Relaxed structures: P4/nmm InBi(102) on P42/mnm Bi2MgO6(101)

1 cell of InBi(102) on 1 of Bi2MgO6(101), with [010] along [010]; the film is strained by −0.9% and −1.2% in the plane and +1.5% along its normal. The learned potential PET-MAD placed the film on the substrate, for up to three pairs of terminations. DFT then relaxed up to 6 Å on each side of the interface, with the rest of the substrate held and the rest of the film rigid, and the same atoms of each slab alone.

The interface (36 Bi, 12 In, 12 Mg and 72 O atoms), relaxed in r2SCAN+rVV10:
132
Lattice="4.826 0 0 0 10.8912 0 0 0 53.76" pbc="T T F"
O 4.08 1.371 6.981
O 3.162 6.817 6.983
O 1.143 4.669 7.061
O 1.264 10.111 7.059
Bi 0.09 3.08 7.455
Bi 2.325 8.527 7.455
Mg 0.045 0.154 8.587
Mg 2.367 5.6 8.585
O 3.429 3.827 8.674
O 3.806 9.275 8.68
O 1.087 1.927 8.846
O 1.323 7.371 8.841
O 3.442 0.859 10.042
O 3.798 6.303 10.041
Bi 2.447 2.72 10.197
O 1.396 4.546 10.156
Bi 4.793 8.164 10.196
O 1.015 9.992 10.16
O 3.877 3.389 11.535
O 3.365 8.834 11.538
Bi 4.825 5.257 11.588
Bi 2.416 10.703 11.589
O 1.462 1.679 11.735
O 0.951 7.125 11.736
O 3.899 0.484 12.916
O 3.34 5.93 12.916
Mg 0 2.338 13.034
Mg 2.413 7.783 13.034
O 0.927 4.191 13.152
O 1.486 9.636 13.152
O 3.368 2.984 14.341
O 3.871 8.429 14.341
Bi 2.413 4.867 14.475
Bi 0 10.312 14.475
O 0.927 1.306 14.578
O 1.486 6.751 14.578
O 3.34 0.062 15.816
O 3.899 5.508 15.816
Bi 2.413 1.947 15.919
Bi 0 7.393 15.919
O 1.458 3.83 16.053
O 0.955 9.275 16.053
O 3.899 2.623 17.242
O 3.34 8.068 17.242
Mg 0 4.476 17.36
Mg 2.413 9.922 17.36
O 1.486 0.883 17.478
O 0.927 6.329 17.478
O 3.368 5.122 18.668
O 3.871 10.568 18.668
Bi 0 1.559 18.802
Bi 2.413 7.005 18.802
O 0.927 3.444 18.904
O 1.486 8.89 18.904
O 3.34 2.201 20.143
O 3.899 7.646 20.143
Bi 2.413 4.085 20.245
Bi 0 9.531 20.245
O 0.955 0.522 20.379
O 1.458 5.968 20.379
O 3.899 4.761 21.569
O 3.34 10.207 21.569
Mg 2.413 1.169 21.687
Mg 0 6.614 21.687
O 1.486 3.022 21.804
O 0.927 8.467 21.804
O 3.871 1.815 22.994
O 3.368 7.261 22.994
Bi 0 3.698 23.128
Bi 2.413 9.143 23.128
O 1.486 0.137 23.23
O 0.927 5.583 23.23
O 3.34 4.339 24.469
O 3.899 9.785 24.469
Bi 0 0.778 24.571
Bi 2.413 6.224 24.571
O 0.955 2.661 24.706
O 1.458 8.107 24.706
O 3.34 1.454 25.895
O 3.899 6.9 25.895
Mg 2.413 3.307 26.013
Mg 0 8.753 26.013
O 1.486 5.16 26.131
O 0.927 10.606 26.131
Bi 2.384 0.42 27.443
O 3.807 4.005 27.372
Bi 0.039 5.855 27.445
O 3.46 9.455 27.403
O 1.025 7.718 27.466
O 1.442 2.282 27.579
O 3.856 1.048 28.812
Bi 4.746 2.935 28.904
O 3.443 6.527 28.863
Bi 2.453 8.363 28.856
O 0.961 4.752 29.028
O 1.465 10.216 29.044
O 1.226 7.189 30.087
Mg 0.061 0.032 30.312
Mg 2.387 5.464 30.308
O 0.939 1.893 30.418
O 3.382 3.659 30.398
O 3.721 9.046 30.582
O 3.495 0.762 31.666
Bi 2.251 2.608 31.833
O 3.301 6.636 31.87
Bi 0.334 7.626 31.853
O 0.933 9.929 31.929
O 1.434 4.762 32.089
Bi 2.919 9.894 32.474
In 2.816 5.438 33.473
Bi 0.036 4.276 35.163
In 1.013 7.134 35.245
Bi 3.291 0.956 35.608
In 3.37 8.801 36.091
In 0.877 0.208 37.306
Bi 3.337 5.254 37.756
Bi 0.908 8.19 38.103
In 3.26 2.287 38.386
In 0.849 4.51 39.59
Bi 0.849 1.486 40.115
Bi 3.265 9.639 40.209
In 3.262 6.614 40.732
In 0.852 8.748 41.854
Bi 3.277 2.947 42.425
Bi 0.845 5.754 42.473
In 3.265 10.809 43.037
In 0.86 1.981 44.075
Bi 0.847 9.897 44.653
Bi 3.28 7.072 44.815
In 3.275 4.059 45.248
In 0.867 6.164 46.299
Bi 0.86 3.205 46.863

The strained slab of P4/nmm InBi(102) alone (12 Bi and 12 In atoms), relaxed in r2SCAN+rVV10:
24
Lattice="4.826 0 0 0 10.8912 0 0 0 26.88" pbc="T T F"
Bi 3.349 7.898 6.656
In 3.352 5 7.368
In 0.938 7.03 8.316
Bi 0.94 3.946 8.711
Bi 3.349 1.13 8.867
In 3.357 9.059 9.481
In 0.938 0.258 10.568
Bi 3.352 5.355 11.161
Bi 0.948 8.139 11.161
In 3.353 2.323 11.666
In 0.94 4.499 12.881
Bi 0.94 1.475 13.405
Bi 3.356 9.627 13.5
In 3.353 6.602 14.023
In 0.943 8.737 15.145
Bi 3.368 2.936 15.716
Bi 0.936 5.742 15.763
In 3.356 10.798 16.328
In 0.951 1.97 17.366
Bi 0.938 9.885 17.944
Bi 3.371 7.06 18.105
In 3.366 4.048 18.539
In 0.958 6.152 19.589
Bi 0.951 3.193 20.154

The interface (36 Bi, 12 In, 12 Mg and 72 O atoms), relaxed in r2SCAN+rVV10:
132
Lattice="4.826 0 0 0 10.8912 0 0 0 53.76" pbc="T T F"
O 4.189 9.279 6.82
O 1.123 1.878 6.964
Mg 0.104 0.228 7.305
O 3.939 6.31 8.153
O 3.425 0.867 8.394
Bi 2.211 2.668 8.447
Bi 4.743 8.208 8.404
O 1.532 4.602 8.461
O 1.132 9.967 8.547
O 3.926 3.34 9.526
Bi 4.825 5.258 9.746
O 1.027 7.15 9.857
O 3.432 8.84 9.852
Bi 2.454 10.693 9.937
O 1.424 1.64 10.056
O 3.351 5.902 11.133
O 3.898 0.513 11.22
Mg 4.81 2.365 11.295
Mg 2.415 7.761 11.286
O 0.912 4.215 11.352
O 1.498 9.623 11.446
O 3.368 2.984 12.598
O 3.871 8.429 12.598
Bi 2.413 4.867 12.732
Bi 0 10.312 12.732
O 0.927 1.306 12.834
O 1.486 6.751 12.834
O 3.34 0.062 14.073
O 3.899 5.508 14.073
Bi 2.413 1.947 14.175
Bi 0 7.393 14.175
O 1.458 3.83 14.309
O 0.955 9.275 14.309
O 3.899 2.623 15.499
O 3.34 8.068 15.499
Mg 0 4.476 15.617
Mg 2.413 9.922 15.617
O 1.486 0.883 15.734
O 0.927 6.329 15.734
O 3.368 5.122 16.924
O 3.871 10.568 16.924
Bi 0 1.559 17.058
Bi 2.413 7.005 17.058
O 0.927 3.444 17.16
O 1.486 8.89 17.16
O 3.34 2.201 18.399
O 3.899 7.646 18.399
Bi 2.413 4.085 18.501
Bi 0 9.531 18.501
O 0.955 0.522 18.636
O 1.458 5.968 18.636
O 3.899 4.761 19.825
O 3.34 10.207 19.825
Mg 2.413 1.169 19.943
Mg 0 6.614 19.943
O 1.486 3.022 20.061
O 0.927 8.467 20.061
O 3.871 1.815 21.25
O 3.368 7.261 21.25
Bi 0 3.698 21.385
Bi 2.413 9.143 21.385
O 1.486 0.137 21.487
O 0.927 5.583 21.487
O 3.34 4.339 22.726
O 3.899 9.785 22.726
Bi 0 0.778 22.828
Bi 2.413 6.224 22.828
O 0.955 2.661 22.962
O 1.458 8.107 22.962
O 3.34 1.454 24.151
O 3.899 6.9 24.151
Mg 2.413 3.307 24.269
Mg 0 8.753 24.269
O 1.486 5.16 24.387
O 0.927 10.606 24.387
O 3.871 3.953 25.577
O 3.368 9.399 25.577
Bi 2.413 0.391 25.711
Bi 0 5.836 25.711
O 1.486 2.275 25.813
O 0.927 7.721 25.813
O 3.899 1.032 27.052
O 3.34 6.478 27.052
Bi 0 2.917 27.154
Bi 2.413 8.362 27.154
O 0.955 4.794 27.291
O 1.457 10.237 27.308
O 3.397 3.633 28.514
Mg 2.421 5.461 28.608
Mg 4.787 10.889 28.593
O 1.436 7.272 28.686
O 3.758 9.057 28.655
O 0.915 1.829 28.751
Bi 2.364 2.628 29.997
O 1.391 4.435 30.031
Bi 0.026 7.954 30.036
O 3.346 0.734 30.081
O 0.962 9.848 30.072
O 3.761 6.17 30.333
O 3.669 3.265 31.523
O 1.131 7.09 31.536
Bi 2.264 10.539 31.519
Bi 0.211 5.071 31.731
O 1.349 1.756 31.8
O 3.803 8.798 31.825
Mg 2.668 7.36 32.578
Bi 4.437 1.847 33.027
O 3.582 5.935 33.439
In 4.792 9.608 33.672
O 1.67 8.41 33.956
Bi 4.749 6.196 35.21
In 1.713 0.787 35.474
Bi 2.765 8.903 35.762
In 0.165 3.307 35.948
In 2.543 5.492 37.228
Bi 2.711 2.458 37.758
Bi 0.201 10.372 38.049
In 0.243 7.279 38.444
In 2.628 9.555 39.716
Bi 2.628 6.531 40.24
Bi 0.218 3.792 40.334
In 0.215 0.767 40.857
In 2.631 2.902 41.98
Bi 0.23 7.992 42.55
Bi 2.624 10.799 42.598
In 0.218 4.963 43.162
In 2.639 7.026 44.2
Bi 2.626 4.05 44.778
Bi 0.233 1.225 44.94
In 0.228 9.104 45.373
In 2.646 0.317 46.424
Bi 2.639 8.249 46.988
